Relaxed crystal structures

CsMo2O6 (R3m), relaxed in r2SCAN+rVV10:
{"group": "R3m", "cell": {"a": 7.193, "c": 18.313}, "sites": [["Cs", "3a", 0, 0, 0], ["Cs", "3a", 0, 0, 0.2415], ["Mo", "3a", 0, 0, 0.6134], ["Mo", "9b", 0.1715, 0.8285, 0.4527], ["O", "9b", 0.1266, 0.8734, 0.5688], ["O", "9b", 0.1267, 0.8733, 0.8178], ["O", "9b", 0.2082, 0.7918, 0.1139], ["O", "9b", 0.2084, 0.7916, 0.3583]]}

CsMo2O6 (R3m), no spin, relaxed in r2SCAN+rVV10:
{"group": "R3m", "cell": {"a": 7.189, "c": 18.273}, "sites": [["Cs", "3a", 0, 0, 0], ["Cs", "3a", 0, 0, 0.2448], ["Mo", "3a", 0, 0, 0.6143], ["Mo", "9b", 0.1715, 0.8285, 0.4538], ["O", "9b", 0.1274, 0.8726, 0.5693], ["O", "9b", 0.1279, 0.8721, 0.8183], ["O", "9b", 0.21, 0.79, 0.114], ["O", "9b", 0.2095, 0.7905, 0.3592]]}

CsMo3O9 (P6/mmm), relaxed in r2SCAN+rVV10:
{"group": "P6/mmm", "cell": {"a": 7.376, "c": 3.801}, "sites": [["Cs", "1b", 0, 0, 0.5], ["Mo", "3f", 0.5, 0, 0], ["O", "3g", 0.5, 0, 0.5], ["O", "6l", 0.2119, 0.4238, 0]]}

LiMoO3 (R3c), relaxed in r2SCAN+rVV10:
{"group": "R3c", "cell": {"a": 5.099, "c": 13.501}, "sites": [["Li", "6a", 0, 0, 0.287], ["Mo", "6a", 0, 0, 0.0029], ["O", "18b", 0.056, 0.3373, 0.0826]]}

MoO2F (P3121), relaxed in r2SCAN+rVV10:
{"group": "P3_121", "cell": {"a": 5.442, "c": 6.641}, "sites": [["Mo", "3a", 0.37, 0, "1/3"], ["F", "3b", 0.837, 0, "5/6"], ["O", "6c", 0.6729, 0.174, 0.4997]]}

SrMoO3 (Pm-3m), relaxed in LDA:
{"group": "Pm-3m", "cell": {"a": 3.917}, "sites": [["Sr", "1b", 0.5, 0.5, 0.5], ["Mo", "1a", 0, 0, 0], ["O", "3d", 0.5, 0, 0]]}

KMoO2F (P3121), relaxed in r2SCAN+rVV10:
{"group": "P3_121", "cell": {"a": 5.687, "c": 6.939}, "sites": [["K", "3b", 0.3264, 0, "5/6"], ["Mo", "3a", 0.3726, 0, "1/3"], ["F", "3b", 0.827, 0, "5/6"], ["O", "6c", 0.6827, 0.1774, 0.5018]]}

KMoO2F (P3121), relaxed in LDA:
{"group": "P3_121", "cell": {"a": 5.598, "c": 6.831}, "sites": [["K", "3b", 0.3276, 0, "5/6"], ["Mo", "3a", 0.3729, 0, "1/3"], ["F", "3b", 0.8294, 0, "5/6"], ["O", "6c", 0.6815, 0.1779, 0.5022]]}

LiMo2O6 (R3), relaxed in r2SCAN+rVV10:
{"group": "R3", "cell": {"a": 5.105, "c": 13.303}, "sites": [["Li", "3a", 0, 0, 0.28], ["Mo", "3a", 0, 0, -0.0011], ["Mo", "3a", 0, 0, 0.4993], ["O", "9b", 0.0772, 0.3366, 0.077], ["O", "9b", 0.6684, 0.9462, 0.5789]]}
